Relaxed structures: amorphous B60Mg22Zr18 oxide

A learned potential made each cell by melting and quenching, and DFT then relaxed it at 0 K.

A cell of the glass, with its volume free (B24Mg9O59Zr7), relaxed in r2SCAN+rVV10:
99
Lattice="10.1564 0 0 0 10.1564 0 0 0 10.1564" pbc="T T T"
O 1.844 2.529 0.342
O 3.044 9.828 0.522
B 7.844 10.141 0.532
O 8.34 1.241 0.63
Zr 6.505 7.931 0.822
O 3.517 7.003 0.992
O 0.432 9.846 1.172
Zr 3.512 3.504 1.291
O 6.458 3.983 1.389
O 0.071 6.878 1.549
B 3.948 9.588 1.485
O 8.005 9.183 1.56
O 5.285 9.71 1.571
B 9.225 5.974 1.816
O 7.922 6.39 1.948
O 9.47 4.625 2
Mg 7.707 2.439 2.138
B 4.1 6.592 2.199
O 4.036 2.06 2.373
B 0.356 3.813 2.414
O 5.507 6.969 2.362
O 9.997 2.478 2.469
O 4.174 5.092 2.498
Zr 9.848 8.688 2.517
O 1.625 4.144 2.65
O 3.358 9.387 2.77
Zr 6.438 5.078 2.977
O 6.871 1.044 3.277
O 3.187 7.079 3.326
B 2.628 8.332 3.309
B 0.243 1.499 3.417
O 9.541 0.413 3.498
Zr 4.894 0.678 3.708
O 7.454 3.511 3.822
O 1.381 8.586 3.803
Mg 2.665 5.282 4.014
O 1.267 1.617 4.235
O 8.503 8.282 4.287
O 8.082 5.941 4.501
O 6.026 9.412 4.72
Zr 7.899 0.186 4.795
B 7.765 7.282 4.858
O 5.059 2.207 5.032
B 4.414 3.375 5.015
O 3.131 3.638 4.991
O 5.3 4.618 5.035
B 8.008 3.3 5.117
O 9.353 4.011 5.153
B 9.015 5.327 5.338
Mg 1.516 10.049 5.314
O 3.528 10.029 5.272
O 1.368 5.424 5.421
Mg 1.248 3.266 5.451
O 8.173 1.978 5.659
O 6.709 7.382 5.691
B 6.191 8.73 5.98
B 6.029 4.527 6.225
B 3.729 9.083 6.23
O 7.254 3.974 6.253
O 9.493 6.12 6.346
O 9.953 10.056 6.324
B 0.742 6.075 6.406
O 2.605 8.469 6.707
O 7.212 9.501 6.73
O 4.965 8.747 6.763
O 0.803 2.07 6.883
B 10.137 1.063 7.09
O 3.655 6.32 7.071
O 5.491 4.815 7.463
O 1.291 6.661 7.502
Mg 7.671 2.308 7.626
B 2.636 7.254 7.562
B 4.488 5.697 7.898
Mg 8.769 9.225 7.865
O 9.264 1.022 8.251
O 5.986 1.656 8.251
Mg 5.681 9.726 8.381
O 3.977 0.784 8.818
O 1.633 0.277 8.918
B 4.858 1.899 8.937
O 7.888 3.742 8.959
O 2.779 7.523 8.994
O 9.34 7.803 9.036
B 8.594 6.701 9.238
B 9.077 4.23 9.25
O 9.425 5.55 9.342
O 4.537 5.835 9.271
B 2.871 0.23 9.454
O 10.15 3.367 9.509
O 7.268 6.57 9.515
Mg 6.193 4.565 9.56
Mg 1.039 6.665 9.602
O 5.036 8.147 9.615
O 7.247 9.582 9.595
O 4.593 3.007 9.704
B 3.952 7.172 9.771
B 1.295 3.697 9.94
O 1.919 4.842 10.011
Zr 0.249 1.182 10.051

A cell of the glass, with its volume free (B24Mg9O59Zr7), relaxed in r2SCAN+rVV10:
99
Lattice="10.5291 0 0 0 10.5291 0 0 0 10.5291" pbc="T T T"
O 4.04 1.526 0.125
B 0.252 7.963 0.076
B 0.553 3.577 0.18
O 6.506 3.187 0.295
B 6.051 6.474 0.362
Mg 2.599 8.333 0.365
O 0.865 4.894 0.536
O 1.029 2.482 0.733
Mg 4.586 3.344 0.743
O 8.08 4.836 0.703
O 2.623 6.386 0.929
B 8.708 10.01 1.001
B 7.538 3.65 1.097
Zr 2.374 1.029 1.164
O 8.114 8.832 1.249
O 0.766 8.302 1.288
B 1.847 5.399 1.388
Mg 8.455 6.727 1.374
O 8.461 0.712 1.58
O 6.278 6.798 1.672
O 3.293 9.587 1.773
O 7.963 2.914 2.168
B 7.687 1.568 2.259
O 3.431 2.464 2.323
O 1.971 4.836 2.651
O 4.369 4.958 2.715
O 1.225 0.73 2.891
O 9.511 6.508 2.956
B 3.243 9.001 3.012
O 6.612 1.199 3.075
Mg 0.505 7.75 3.067
B 3.176 4.528 3.208
Zr 5.712 6.237 3.521
B 1.006 10.122 3.487
O 4.183 8.214 3.634
B 3.413 2.396 3.674
O 1.981 9.113 3.688
O 10.291 9.568 3.882
O 7.14 5.041 4.021
B 6.769 0.262 4.057
B 10.015 5.963 4.113
O 8.002 10.243 4.165
O 3.71 1.219 4.318
O 3.234 3.624 4.328
B 9.027 9.444 4.434
O 0.6 6.598 4.624
B 8.162 4.394 4.703
O 9.435 4.892 4.754
O 6.606 7.769 4.842
O 5.712 0.063 4.943
B 4.859 1.19 5.065
O 8.913 8.352 5.257
O 4.564 6.01 5.404
O 7.892 3.292 5.455
B 7.777 7.619 5.553
O 5.237 2.26 5.793
Zr 4.618 7.941 5.764
Mg 4.323 4.054 6.153
Mg 0.733 7.772 6.167
O 2.737 8.455 6.269
O 7.854 6.71 6.551
B 2.32 9.696 6.779
O 7.813 0.561 6.918
O 0.946 9.716 6.906
Zr 7.01 2.421 6.967
O 3.155 0.16 7.142
O 10.204 6.739 7.348
O 2.973 3.193 7.437
B 8.93 6.337 7.364
O 5.247 8.245 7.614
O 5.914 4.083 7.692
B 8.013 10.177 7.871
O 9.004 9.266 8.013
O 5.61 1.327 8.378
O 10.143 1.555 8.449
O 2.066 5.283 8.417
O 8.624 5.465 8.367
B 2.698 4.084 8.464
O 8.202 2.932 8.646
Zr 3.512 1.508 8.714
B 4.631 8.567 8.793
Zr 0.241 10.209 8.817
B 5.854 0.098 8.891
B 9.536 2.662 8.881
O 7.092 10.047 8.962
Mg 0.099 5.727 9.06
Zr 6.988 4.717 9.284
O 4.772 9.882 9.287
O 3.859 7.751 9.505
O 1.046 8.343 9.517
O 10.263 3.65 9.575
O 1.996 0.423 9.695
O 3.322 3.716 9.66
Mg 8.199 8.416 9.736
Mg 3.459 5.88 9.756
O 6.897 6.909 9.901
O 9.714 7.134 10.353
O 5.237 5.427 10.479
O 9.609 10.063 10.468

A cell of the glass, with its volume free (B24Mg9O59Zr7), relaxed in r2SCAN+rVV10:
99
Lattice="10.25 0 0 0 10.25 0 0 0 10.25" pbc="T T T"
O 0.68 1.089 0.035
O 5.005 4.831 0.064
B 6.289 5.332 0.247
O 2.655 9.898 0.339
O 1.348 6.837 0.439
O 7.44 0.64 0.658
Mg 4.768 7.76 0.729
O 10.156 4.11 0.77
O 7.488 8.608 0.813
Mg 9.518 10.136 0.758
Mg 4.161 2.928 0.876
O 6.349 6.537 0.882
O 5.233 9.719 1.047
O 8.753 6.643 1.298
B 6.649 9.798 1.351
B 7.515 7.301 1.51
O 3.338 1.486 2.054
B 9.977 4.063 2.132
O 0.079 8.934 2.141
Zr 0.358 6.941 2.167
Mg 3.287 9.752 2.276
O 3.811 7.79 2.384
O 9.747 0.883 2.595
O 9.119 3.141 2.674
O 6.786 9.843 2.787
O 4.137 3.403 2.938
O 7.107 7.471 2.915
O 0.297 4.989 2.981
B 3.344 2.265 3.13
B 9.017 1.896 3.167
B 0.09 9.929 3.195
O 6.244 4.436 3.353
B 3.383 6.964 3.374
B 6.677 8.687 3.451
O 1.575 10.17 3.481
O 2 6.895 3.587
B 5.224 3.764 3.829
O 8.165 1.672 4.212
O 4.222 6.24 4.189
Mg 6.29 6.151 4.238
O 9.675 7.164 4.181
O 2.642 1.938 4.292
O 9.667 9.558 4.411
B 2.001 0.701 4.514
O 6.095 8.49 4.688
O 3.779 9.394 4.694
B 9.948 8.334 4.896
O 4.936 3.418 5.151
O 2.15 4.318 5.192
Zr 0.899 6.008 5.214
B 4.835 8.718 5.246
B 8.509 1.768 5.516
O 1.709 0.544 5.837
O 9.741 2.147 5.924
Zr 3.884 5.105 6.026
O 0.462 8.075 6.01
O 5.887 5.677 6.13
Zr 1.397 2.741 6.262
O 2.488 6.637 6.306
O 7.433 1.568 6.403
O 4.561 8.146 6.444
O 8.167 5.323 6.521
Zr 2.499 8.833 6.48
O 0.152 4.645 6.59
Mg 5.524 2.603 6.848
B 6.851 5.429 7.146
B 6.959 0.511 7.177
B 9.172 4.712 7.164
O 3.402 2.91 7.336
O 7.632 9.607 7.364
O 5.735 0.822 7.729
O 6.617 4.02 7.866
O 3.216 9.767 7.952
O 4.191 5.366 8.076
O 6.787 6.514 8.145
Mg 4.87 7.221 8.083
O 1.263 2.873 8.269
O 8.982 4.133 8.436
B 2.661 2.835 8.618
O 1.37 7.947 8.62
O 9.418 6.923 8.656
Zr 7.64 8.25 8.813
B 7.568 3.773 8.899
B 10.242 8.005 8.859
O 5.669 8.662 9.112
B 4.072 4.767 9.264
O 9.578 9.109 9.306
Zr 4.516 0.105 9.351
O 7.824 2.419 9.447
O 2.917 1.635 9.475
Mg 10.075 2.721 9.598
O 3.084 3.889 9.601
O 3.457 7.301 9.608
B 2.117 7.37 9.67
Mg 9.261 5.506 9.997
B 1.977 0.754 10.149
O 7.394 4.673 10.089
B 6.905 1.706 10.204
O 5.567 1.941 10.171

A cell of the glass, with its volume free (B24Mg8O60Zr8), relaxed in r2SCAN+rVV10:
100
Lattice="10.4706 0 0 0 10.4706 0 0 0 10.4706" pbc="T T T"
O 0.558 5.815 0.077
O 9.236 8.05 0.278
Mg 3.149 2.426 0.404
Zr 4.23 5.338 0.54
Mg 2.735 8.808 0.636
O 2.365 4.334 0.652
Zr 8.433 9.748 0.695
O 4.489 9.787 0.668
O 4.012 7.289 0.784
O 6.207 5.943 0.986
O 9.514 1.152 1.058
B 7.251 5.085 1.282
O 6.166 1.564 1.408
B 5.893 2.9 1.403
O 8.523 5.421 1.427
O 4.631 3.373 1.532
O 6.993 3.708 1.451
Zr 10.019 6.754 1.477
Zr 5.713 8.06 1.544
O 1.218 8.11 1.729
O 6.818 9.924 2.088
B 5.969 0.503 2.234
O 2.512 1.912 2.16
B 0.657 9.235 2.26
O 1.544 10.288 2.325
B 9.492 1.655 2.426
B 1.437 1.187 2.513
O 9.783 9.272 2.574
O 3.771 5.704 2.919
O 7.418 7.535 2.932
O 0.291 1.773 2.986
O 8.405 1.981 3.082
O 1.332 5.614 3.106
O 4.968 0.555 3.233
O 4.71 8.62 3.205
B 2.596 5.181 3.416
Mg 3.79 2.363 3.568
O 6.549 5.345 3.582
Mg 7.36 3.46 3.681
O 9.812 6.601 3.725
B 4.35 9.81 3.693
B 6.926 6.65 3.802
B 0.247 5.66 4.003
Mg 9.05 8.448 4.262
O 2.857 4.291 4.439
O 3.362 9.889 4.612
O 5.278 3.29 4.658
Zr 4.816 5.392 4.754
O 2.581 1.61 5.042
O 0.207 4.672 4.973
O 6.365 7.051 5.038
O 8.336 4.043 5.213
B 9.605 3.844 5.384
O 7.603 9.076 5.445
B 2.975 0.405 5.502
B 6.448 8.436 5.547
Mg 1.706 3.259 5.684
O 10.095 8.74 5.91
O 10.225 2.719 5.99
B 5.269 3.079 6.138
O 5.315 8.827 6.142
O 3.922 6.309 6.394
O 1.909 8.053 6.386
O 6.114 2.013 6.528
O 5.799 4.488 6.612
B 9.72 1.681 6.748
B 0.666 8.487 6.713
O 3.103 0.051 6.835
O 8.359 1.386 6.792
O 3.968 3.069 6.783
B 7.348 2.295 7.004
Zr 3.688 8.446 7.198
Mg 8.75 9.536 7.284
B 6.946 4.596 7.404
O 0.055 0.888 7.457
O 1.724 4.023 7.578
O 7.608 3.451 7.733
O 7.347 5.837 7.803
Zr 3.656 4.882 7.855
Mg 3.505 1.549 7.994
B 6.742 7.01 8.086
O 7.32 8.272 8.088
O 0.366 8.773 8.085
B 1.167 3.236 8.57
O 5.464 7.253 8.616
O 5.244 9.695 8.806
O 10.345 3.191 8.974
B 6.173 8.636 9.045
O 2.612 8.662 9.016
B 1.324 9.148 8.995
O 1.993 2.267 9.168
O 8.686 0.049 9.306
O 4.825 4.358 9.34
O 2.662 5.826 9.392
Zr 10.309 1.223 9.544
O 4.273 1.193 9.717
B 4.689 10.402 9.933
O 1.055 10.075 9.981
B 1.759 5.302 10.336
O 6.723 8.675 10.344

A cell of the glass, with its volume free (B24Mg9O59Zr7), relaxed in r2SCAN+rVV10:
99
Lattice="10.347 0 0 0 10.347 0 0 0 10.347" pbc="T T T"
O 5.844 7.511 0.091
O 0.92 10.279 0.121
O 9.357 1.335 0.412
O 7.024 1.846 0.448
O 9.297 6.982 0.444
Zr 5.552 5.679 0.788
Mg 2.457 9.155 0.791
O 4.458 9.396 0.828
B 0.139 0.692 0.929
O 0.331 4.766 0.938
O 1.896 7.133 0.894
B 8.149 1.315 1.068
Mg 5.151 2.003 1.285
Mg 8.701 5.275 1.462
Mg 7.513 7.848 1.51
B 2.611 6.357 1.782
O 3.935 6.307 1.881
B 5.198 9.61 1.95
O 5.553 3.847 2.058
O 7.983 0.674 2.239
B 0.87 4.664 2.168
O 0.35 0.924 2.28
O 7.001 6.046 2.314
O 6.081 8.73 2.44
O 5.196 0.473 2.593
O 3.61 2.644 2.583
O 2.365 10.008 2.592
O 1.873 5.489 2.66
O 8.356 3.794 2.835
B 4.484 3.567 2.991
B 1.395 0.499 3.067
O 0.412 3.827 3.203
O 9.582 6.334 3.338
O 8.408 8.408 3.266
B 9.437 3.338 3.492
Mg 3.565 0.946 3.593
Zr 7.141 10.063 3.748
Zr 6.64 4.695 3.892
B 8.808 7.289 3.917
O 4.738 4.12 4.209
O 1.651 1.097 4.305
Mg 0.714 5.857 4.478
O 6.47 1.628 4.624
O 9.449 2.552 4.592
O 4.044 7.925 4.625
O 1.689 7.606 4.884
B 5.394 7.864 4.947
B 3.015 7.183 5.045
Mg 0.996 2.771 5.135
O 6.058 6.6 5.078
O 6.085 8.97 5.167
O 8.444 0.138 5.344
O 8.405 7.004 5.255
O 4.232 1.029 5.397
O 10.272 9.034 5.389
B 5.502 1.358 5.606
O 7.438 4.058 5.645
O 3.094 5.919 5.581
B 1.201 8.679 5.698
B 7.255 6.753 5.917
B 9.662 10.168 5.909
O 0.357 4.658 5.975
Zr 8.069 2.121 6.079
Mg 2.665 0.683 6.499
O 1.929 9.209 6.673
O 1.976 2.535 6.781
B 3.782 5.792 6.766
O 10.152 0.653 6.853
O 6.072 1.439 6.851
O 7.133 6.471 7.222
O 3.986 4.575 7.301
B 0.273 4.812 7.301
O 4.23 6.949 7.39
O 8.162 2.811 7.989
B 2.002 3.183 7.953
O 9.667 5.499 8.057
O 1.204 4.31 8.218
Zr 7.645 4.79 8.206
O 5.82 3.649 8.407
B 3.426 7.393 8.421
Mg 0.843 10.011 8.417
O 7.898 0.188 8.464
O 2.778 0.509 8.503
B 4.661 4.387 8.507
O 2.17 6.844 8.506
Zr 6.443 1.624 8.837
O 10.255 8.173 9.041
B 3.329 1.561 9.122
O 2.72 2.81 9.057
B 7.343 9.581 9.211
O 3.816 8.31 9.33
O 5.968 9.594 9.288
O 4.35 5.016 9.651
Zr 0.726 6.242 9.67
O 4.552 1.586 9.789
B 9.24 8.051 9.927
B 5.059 8.637 10.02
O 7.413 5.072 10.141
O 8.107 8.823 10.112

A cell of the glass, with its volume free (B24Mg9O59Zr7), relaxed in r2SCAN+rVV10:
99
Lattice="10.4437 0 0 0 10.4437 0 0 0 10.4437" pbc="T T T"
O 7.409 3.278 0
O 8.936 5.139 0.058
O 4.824 8.012 0.144
O 4.203 3.75 0.278
B 4.536 6.523 0.52
B 8.001 4.395 0.576
O 5.868 5.949 0.631
O 0.52 7.434 0.77
O 6.828 9.967 0.932
O 0.582 0.081 0.965
Mg 4.721 10.019 1.2
Mg 2.702 4.621 1.48
O 3.705 6.371 1.641
B 6.569 5.823 1.773
O 7.458 4.782 1.878
B 0.725 7.081 2.046
B 0.025 0.611 2.101
O 0.912 5.675 2.207
O 9.141 0.713 2.318
O 3.301 9.28 2.334
O 5.334 1.125 2.371
B 5.705 2.364 2.84
O 6.413 6.722 2.847
Zr 7.291 0.306 2.881
O 10.051 3.734 2.947
B 10.259 5.062 2.908
O 2.439 3.466 2.985
Mg 4.316 7.654 2.971
O 0.927 0.894 3.132
O 4.835 3.382 3.133
O 0.696 7.973 3.068
B 6.87 8.031 3.107
O 7.041 2.433 3.159
O 8.159 8.473 3.25
O 5.887 8.969 3.18
O 9.395 5.927 3.492
Zr 1.937 9.604 3.629
B 3.56 3.254 3.666
Mg 8.21 3.988 3.724
Mg 0.906 2.689 4.065
O 3.202 7.86 4.625
Zr 9.568 7.707 4.661
O 7.339 0.511 4.972
O 3.413 2.846 4.981
O 2.81 0.216 5.235
O 0.498 9.263 5.259
O 0.753 4.235 5.404
B 1.45 5.359 5.485
O 0.948 6.708 5.486
O 8.417 3.263 5.626
O 2.789 5.598 5.572
B 2.428 7.017 5.611
B 4.524 2.627 5.734
O 8.493 6.311 5.744
B 4.044 0.166 5.856
O 0.299 1.735 5.917
B 4.068 8.152 5.904
O 5.529 3.466 5.992
O 5.14 7.179 5.976
O 8.306 8.914 5.965
B 7.731 10.137 6.001
O 4.638 9.429 6.078
O 4.784 1.306 6.167
Zr 7.023 2.205 6.568
Zr 1.122 0.149 6.692
O 2.871 7.786 6.756
Zr 10.058 3.397 6.975
B 8.122 6.628 6.97
B 5.692 7.083 7.191
O 7.599 0.279 7.252
O 6.88 6.512 7.524
O 10.345 5.232 7.787
O 9.091 7.225 7.847
O 2.769 0.447 7.945
B 10.296 6.545 8.045
Mg 8.541 9.179 8.067
O 8.382 2.912 8.193
O 10.429 9.864 8.162
O 4.987 7.65 8.275
O 0.996 2.796 8.368
O 6.193 2.42 8.588
O 3.188 3.772 8.628
Mg 2.886 7.365 8.662
O 0.832 7.133 8.789
B 7.363 2.895 9.135
B 1.826 3.577 9.078
B 3.118 10.312 9.132
O 6.748 8.782 9.316
B 5.548 8.144 9.432
Mg 4.481 2.234 9.467
O 2.467 9.132 9.505
B 3.78 4.517 9.708
O 3.821 5.901 9.725
O 4.053 0.42 9.965
Zr 0.455 9.143 10.023
O 8.813 9.255 10.136
O 1.552 4.25 10.244
Mg 0.254 5.649 10.29
B 7.491 9.36 10.39
